Relaxed surfaces of SiZnMgO4 (R3)

Miller indices refer to the conventional cell with roughly a = 13.9 Å, c = 9.3 Å. A slab's termination, or an adsorbate's site, needn't be the most stable one. Unless it was free, the lattice is the bulk crystal's, which may come from another functional.

A (01-12) slab (18 Mg, 72 O, 18 Si and 18 Zn atoms), relaxed in r2SCAN with the first 48 atoms held:
126
Lattice="8.6208 0 0 0 13.9285 0 0 0 27.8185" pbc="T T F"
Zn 7.009 5.796 11.507
Zn 2.422 1.561 11.641
O 5.977 0.341 11.718
O 2.65 13.552 11.746
Mg 6.176 12.34 11.83
Mg 1.61 8.161 11.965
O 6.091 9.013 12.113
O 5.611 4.619 12.298
Zn 0.474 11.161 12.394
O 0.109 9.258 12.537
Zn 4.314 9.801 12.548
O 4.469 11.746 12.521
O 8.121 2.326 12.962
O 7.591 6.95 12.961
Si 3.21 12.669 12.993
Si 7.35 8.569 13.065
O 7.512 11.979 13.197
Zn 2.427 5.296 13.277
Zn 6.571 1.206 13.368
O 2.094 2.229 13.441
O 2.021 11.653 13.469
O 2.301 7.262 13.577
Si 5.349 4.121 13.838
O 5.218 2.497 13.894
O 0.795 4.457 13.941
Si 0.671 2.831 13.974
O 3.651 13.63 14.25
O 3.914 4.703 14.381
Mg 8.066 5.755 14.43
O 3.938 9.24 14.372
Mg 3.585 1.654 14.532
O 7.062 8.923 14.63
O 6.511 4.664 14.842
Si 2.755 8.203 14.84
Si 7.257 12.357 14.76
O 7.039 0.046 14.861
O 1.512 9.138 15.325
Mg 1.651 11.077 15.28
O 5.888 11.654 15.303
Mg 5.499 9.763 15.421
O 0.393 2.315 15.508
O 8.532 11.912 15.694
Zn 4.378 12.76 15.853
Zn 8.412 8.526 15.987
O 0.018 6.587 16.092
O 3.346 7.305 16.065
Mg 3.544 5.375 16.176
Mg 7.599 1.197 16.312
O 4.976 6.575 7.467
O 2.423 2.421 7.859
O 6.918 4.791 7.907
O 8.429 1.636 7.955
O 7.825 11.915 8.042
Zn 8.277 13.666 8.013
Zn 3.806 7.783 8.051
Zn 7.209 3.06 8.348
Zn 2.978 4.106 8.308
Si 5.738 5.655 8.573
O 2.352 8.95 8.561
Si 1.346 1.603 8.68
O 1.544 13.911 8.684
O 1.684 5.37 8.806
Zn 0.663 8.312 9.149
O 5.17 0.267 9.203
O 4.61 4.615 9.17
O 4.736 9.168 9.21
Zn 4.942 12.377 9.227
O 7.823 9.471 9.279
Si 7.803 11.113 9.44
O 3.306 11.405 9.403
Si 3.32 9.796 9.638
O 6.266 6.603 9.853
O 6.605 2.35 10.088
Mg 1.978 12.688 10.074
O 1.147 2.074 10.249
Mg 6.272 8.566 10.151
O 6.363 11.431 10.156
Si 1.266 5.483 10.346
Si 5.436 1.257 10.454
O 0.388 11.593 10.457
O 0.921 7.086 10.566
O 8.526 4.718 10.846
O 4.142 2.145 10.929
Mg 4.262 4.099 10.971
Mg 8.188 2.837 11.097
O 2.918 9.408 11.174
O 2.52 5.033 11.345
O 3.497 2.021 16.474
O 3.137 11.376 16.576
Zn 6.325 4.16 16.658
Zn 1.66 2.976 16.872
O 1.833 4.927 17.026
O 5.19 13.883 17.152
O 6.094 2.301 17.334
Si 0.432 5.692 17.396
O 5.663 9.317 17.394
Si 4.662 1.477 17.506
O 4.779 4.852 17.513
O 8.366 9.656 17.485
O 7.935 4.529 17.622
Zn 8.529 12.225 17.667
Zn 4.047 8.15 17.847
O 8.45 0.29 17.921
Si 2.854 11.077 18.176
Si 6.944 9.79 18.316
O 2.639 9.471 18.474
O 1.025 2.6 18.634
O 6.944 11.404 18.62
O 1.544 11.944 18.615
O 0.321 6.718 18.674
Mg 5.625 12.737 18.656
Mg 0.785 8.629 18.803
O 3.961 1.235 18.966
Si 4.718 5.211 19.133
O 4.739 6.878 19.113
O 3.96 11.917 19.072
Si 0.258 1.235 19.236
Mg 7.285 3.459 19.172
Mg 6.858 6.87 19.401
Mg 2.696 13.461 19.36
O 7.28 8.784 19.55
Mg 2.713 2.61 19.704
O 3.596 4.31 19.819
O 6.24 4.993 19.755
O 7.561 1.754 19.963
O 1.479 0.708 20.176

A (21-31) slab (18 Mg, 72 O, 18 Si and 18 Zn atoms), relaxed in r2SCAN with the first 44 atoms held:
126
Lattice="8.6208 0 0 -0.7267 14.783 0 0 0 26.413" pbc="T T F"
Zn -0.253 12.9 11.062
Mg 2.077 0.889 11.348
Mg 4.772 9.571 11.255
O 3.742 13.063 11.638
O 1.601 2.748 11.71
O 4.763 7.683 11.728
Mg 5.449 13.953 11.836
Mg 0.227 5.982 11.875
O 7.357 7.216 11.868
O 1.294 12.183 12.003
O 6.785 12.577 12.163
O 4.933 2.352 12.275
Mg 4.241 4.197 12.31
O 1.86 6.942 12.317
Mg 0.924 10.315 12.348
Si 5.933 7.029 12.65
Si 2.484 13.082 12.675
O 5.656 5.432 12.917
O 5.162 10.566 12.868
O 1.923 14.598 12.866
O 0.102 4.468 13.13
Si 1.36 3.419 13.188
Si 6.53 11.376 13.232
O 7.805 10.343 13.28
O 2.253 9.349 13.437
O 5.977 0.177 13.486
O 2.74 4.209 13.546
Si 5.387 1.681 13.701
Si 1.991 7.756 13.723
Zn 6.945 4.455 14.03
O 6.057 7.824 14.069
Zn 3.651 10.602 14.103
O 2.924 12.426 14.115
O 1.073 2.206 14.237
O 6.569 2.582 14.395
Zn 2.422 0.821 14.526
O 0.556 7.552 14.493
Zn 7.689 8.805 14.496
O 3.153 7.127 14.676
O 6.313 12.049 14.706
O 4.143 1.693 14.754
Zn 5.845 13.913 15.026
Zn 3.105 5.232 15.158
Mg 8.13 1.903 15.351
O 2.259 0.102 7.309
O 0.737 6.869 7.481
Mg -0.161 8.741 7.709
O 7.448 10.426 7.721
O 7.503 4.921 7.93
O 3.637 5.149 7.949
Mg 2.564 6.663 7.93
O 4.152 14.628 7.879
Mg 1.304 1.507 8.006
O 1.499 9.795 8.216
Mg 0.84 11.646 8.224
Si 2.648 14.41 8.346
O 8.104 0.657 8.379
Mg 5.829 14.048 8.373
Si 8.301 6.151 8.54
O 2.324 12.814 8.711
O 2.138 3.11 8.836
Mg 6.607 3.555 8.773
O 7.437 7.503 8.883
O 5.486 12.153 8.888
Si 6.762 11.126 9.022
Si 3.497 4.046 9.081
O 4.823 3.07 9.189
O 2.761 7.828 9.446
O 8.009 12.16 9.389
Si 2.078 9.293 9.657
O 3.19 0.503 9.804
O 0.435 5.592 9.94
Zn 3.709 12.107 9.853
Si 7.867 0.984 9.964
O 7.804 2.612 10.036
Zn 0.852 3.708 10.179
O 6.386 10.04 10.191
O 6.392 0.326 10.289
Zn 4.773 1.506 10.343
O 3.223 10.258 10.304
Zn 7.594 8.542 10.491
O 3.439 4.785 10.58
O 0.799 9.298 10.685
O 0.32 0.191 10.879
Zn 3.231 6.698 10.96
Mg 4.691 8.039 15.411
O 7.1 5.482 15.696
O 7.441 14.754 15.742
O 4.293 9.908 15.81
Mg 0.266 6.275 15.88
O 1.392 14.31 15.94
Mg 2.96 13.189 15.997
O 4.672 4.519 16.081
O 1.522 4.863 16.222
Mg 6.944 11.161 16.324
O 7.396 9.264 16.425
Mg 4.165 2.695 16.485
O 4.613 14.106 16.55
Si 5.816 5.488 16.717
Si -0.052 14.074 16.709
O 5.163 6.953 16.923
O -0.292 12.438 16.89
O -0.052 2.829 16.959
O 2.856 11.621 17.231
Si 4.071 10.512 17.318
Si 1.185 3.817 17.431
O 5.677 1.893 17.46
O 0.364 7.351 17.456
O 2.501 2.842 17.585
Zn 1.07 11.293 17.748
O 5.502 11.301 17.654
Si 8.107 8.666 17.822
Si 5.313 0.349 17.891
Zn 7.016 3.15 17.975
O 6.384 4.952 18.166
O 0.005 14.725 18.168
Zn 2.188 1.061 18.267
O 3.871 9.354 18.395
O 3.834 0.255 18.457
Zn 5.262 8.152 18.467
O 0.207 9.902 18.533
Zn 5.772 12.881 18.454
O 0.596 4.551 18.747
Zn 8.051 6.057 18.669
O 7.058 7.925 18.896
O 5.689 14.569 18.948

A (11-20) slab (12 Mg, 48 O, 12 Si and 12 Zn atoms), relaxed in r2SCAN with the first 38 atoms held:
84
Lattice="8.6208 0 0 3.3581 8.6932 0 0 0 28.3086" pbc="T T F"
Mg 5.499 3.684 11.371
O 2.586 6.503 11.673
O 5.489 5.572 11.844
O 8.73 0.8 11.876
O 3.938 2.635 11.895
O 8.084 6.05 11.941
O 6.383 8.118 11.855
O 1.512 3.588 11.996
O 6.091 0.375 12.122
O 7.062 2.892 12.211
Mg 9.575 7.142 12.516
Si 7.35 1.328 12.565
Zn 8.412 4.25 12.609
Si 2.755 3.103 12.932
Mg 1.61 0.228 12.973
Zn 3.94 5.978 12.964
O 3.346 4.328 13.829
O 2.301 1.839 13.873
O 4.408 7.47 14.124
O 7.591 1.224 14.184
O 8.639 4.355 14.547
O 9.641 6.859 14.468
Zn 10.367 8.462 15.338
Mg 8.066 2.692 15.38
Si 9.2 5.603 15.43
Si 4.625 7.37 15.742
Zn 2.427 1.54 15.838
Mg 3.544 4.439 15.759
O 4.88 5.807 16.119
O 5.901 8.304 16.186
O 3.914 2.644 16.431
O 10.459 5.13 16.353
O 8.01 6.079 16.445
O 3.257 7.912 16.444
O 5.611 0.561 16.516
O 6.511 3.105 16.47
O 9.415 2.203 16.677
Zn 6.463 5.003 16.938
O 6.956 3.477 7.263
O 3.555 2.452 7.549
O 6.079 8.572 7.593
Zn 5.159 3.222 7.685
Si 3.251 1.129 8.419
Mg 5.483 7.093 8.514
Si 7.428 3.063 8.764
O 7.732 1.449 8.931
Mg 6.361 0.144 9.087
O 4.593 0.701 9.324
O 8.75 3.877 9.313
O 9.971 6.968 9.435
Zn 8.54 5.73 9.464
O 3.907 7.46 9.521
O 2.2 1.568 9.629
O 6.059 3.4 9.587
O 3.116 4.913 9.582
O 6.811 6.485 9.744
Zn 0.562 0.678 9.983
Mg 1.961 3.449 10.027
Si 2.796 6.391 10.058
Zn 4.271 0.84 11.252
Si 6.639 6.587 11.371
Si 5.348 2.103 16.979
Mg 7.663 7.861 17.104
Si 9.244 2.249 18.326
Zn 10.004 5.175 18.281
Mg 11.461 7.842 18.365
O 5.265 2.233 18.616
O 6.083 5.609 18.645
O 3.329 4.878 18.725
O 9.722 7.054 18.736
O 8.173 1.1 18.804
O 8.745 3.727 18.852
O 7.408 8.144 19.033
O 2.076 1.836 19.053
Mg 3.71 3.074 19.442
Si 4.651 5.574 19.43
Zn 5.619 8.574 19.364
O 4.295 7.197 19.57
Zn 6.454 1.191 19.659
Mg 7.168 4.69 19.991
Si 8.62 7.427 19.956
O 5.04 4.441 20.546
O 8.16 6.112 20.704
O 9.278 8.61 20.845

A (3-1-21) slab (18 Mg, 72 O, 18 Si and 18 Zn atoms), relaxed in r2SCAN with the first 52 atoms held:
126
Lattice="8.6208 0 0 0.7267 14.783 0 0 0 26.4451" pbc="T T F"
O 5.977 0.144 10.857
Zn 6.571 2.007 10.871
O 0.393 4.417 10.902
Mg 3.585 3.245 11.025
Zn 1.683 5.885 11.094
Mg 7.641 8.896 11.255
Zn 5.785 11.521 11.316
O 8.969 10.339 11.452
Mg 2.803 12.754 11.455
O 3.376 14.613 11.503
O 3.46 5.13 11.585
O 6.098 5.62 11.568
Mg 7.599 4.599 12.266
Si 4.719 5.762 12.424
O 1.306 7.23 12.449
O 4.153 11.711 12.369
O 7.273 12.216 12.359
Mg 2.867 8.402 12.481
O 3.651 2.076 12.614
O 7.039 2.777 12.598
Si 8.707 11.462 12.617
O 1.249 12.604 12.611
Mg 6.902 14.116 12.612
O 4.431 7.308 12.849
Si 3.21 0.515 12.87
O 7.501 8.023 12.987
O 5.196 14.446 13.462
O 7.512 0.37 13.574
Si 8.745 7.154 13.584
O 4.959 4.907 13.804
O 8.291 5.597 13.819
Zn 5.78 8.319 13.84
O 2.858 9.844 13.787
Si 4.029 10.975 13.819
Zn 1.2 14.058 13.917
O 2.021 0.456 13.99
Si 7.257 1.926 13.978
Zn 4.378 3.08 14.136
O 5.453 10.221 14.098
O 8.576 10.747 14.076
O 8.532 2.54 14.81
O 5.888 2.074 14.853
O 0.715 7.812 14.953
Zn 1.309 9.675 14.967
O 3.751 12.085 14.997
Mg 6.944 10.913 15.12
Zn 5.041 13.553 15.19
Mg 1.651 1.781 15.351
Zn 8.416 4.406 15.411
O 2.979 3.224 15.548
Mg 5.435 5.639 15.55
O 6.008 7.498 15.599
O 5.75 2.945 7.265
O 8.629 6.756 7.342
O 3.058 12.546 7.264
Mg 7.91 5.017 7.433
Mg 5.148 1.217 7.567
O 3.994 4.757 8.15
O 0.611 3.896 8.26
Zn 2.234 4.833 8.322
O 6.955 14.582 8.252
O 9.009 12.644 8.386
Si 1.959 12.883 8.367
Si 5.32 3.91 8.488
O 1.265 8.926 8.536
Mg 4.301 11.736 8.453
O 6.513 5.004 8.65
Mg 3.064 8.07 8.639
O 4.38 9.828 8.595
Si 0.465 7.504 8.673
O 1.984 14.497 8.778
Mg 8.723 14.6 8.872
O 4.035 0.485 8.968
O 1.804 6.577 9.226
Si 5.947 14.298 9.519
O 4.77 7.555 9.578
O 2.588 11.982 9.698
O 5.499 12.747 9.737
Zn 2.365 0.772 9.815
O 8.164 1.956 9.784
Si 0.567 3.205 9.772
Zn 6.305 6.475 9.827
O 7.962 7.581 9.848
O 5.18 3.067 9.906
Zn 1.602 10.312 9.91
O 2.091 2.677 9.988
Si 4.674 9.118 10.019
O 3.183 9.169 10.731
O 5.915 9.661 10.884
O 6.834 12.821 15.44
O 0.85 13.288 15.688
Si 8.016 13.322 16.448
O 3.999 0.158 16.505
O 6.785 4.575 16.52
Mg 2.358 12.203 16.463
Mg 5.525 1.283 16.59
O 3.818 5.58 16.55
Mg 1.265 6.987 16.623
Si 2.811 4.387 16.692
O 1.222 4.975 16.65
O 7.086 9.714 16.663
Si 6.815 8.144 16.847
O 1.627 10.383 16.758
O 6.999 0.102 16.883
O 1.693 1.037 17.156
O 8.083 7.228 17.317
Zn 8.543 0.833 17.526
O 2.407 8.001 17.736
Si 3.606 14.757 17.714
O 8.173 2.703 17.843
O 8.051 12.479 17.796
O 3.049 13.297 17.816
Si 6.853 3.655 17.865
O 5.529 2.76 18.004
Zn 8.156 10.695 18.078
O 5.89 7.836 18.235
Si 1.94 9.54 18.18
O 2.675 3.817 18.264
Zn 4.212 8.546 18.382
Mg 0.757 4.077 18.453
Zn 7.036 6.415 18.725
Zn 3.784 2.396 18.782
O 3.306 10.077 18.861
O 0.588 9.544 19.048
O 3.471 0.644 19.072
O 7.426 4.662 19.086
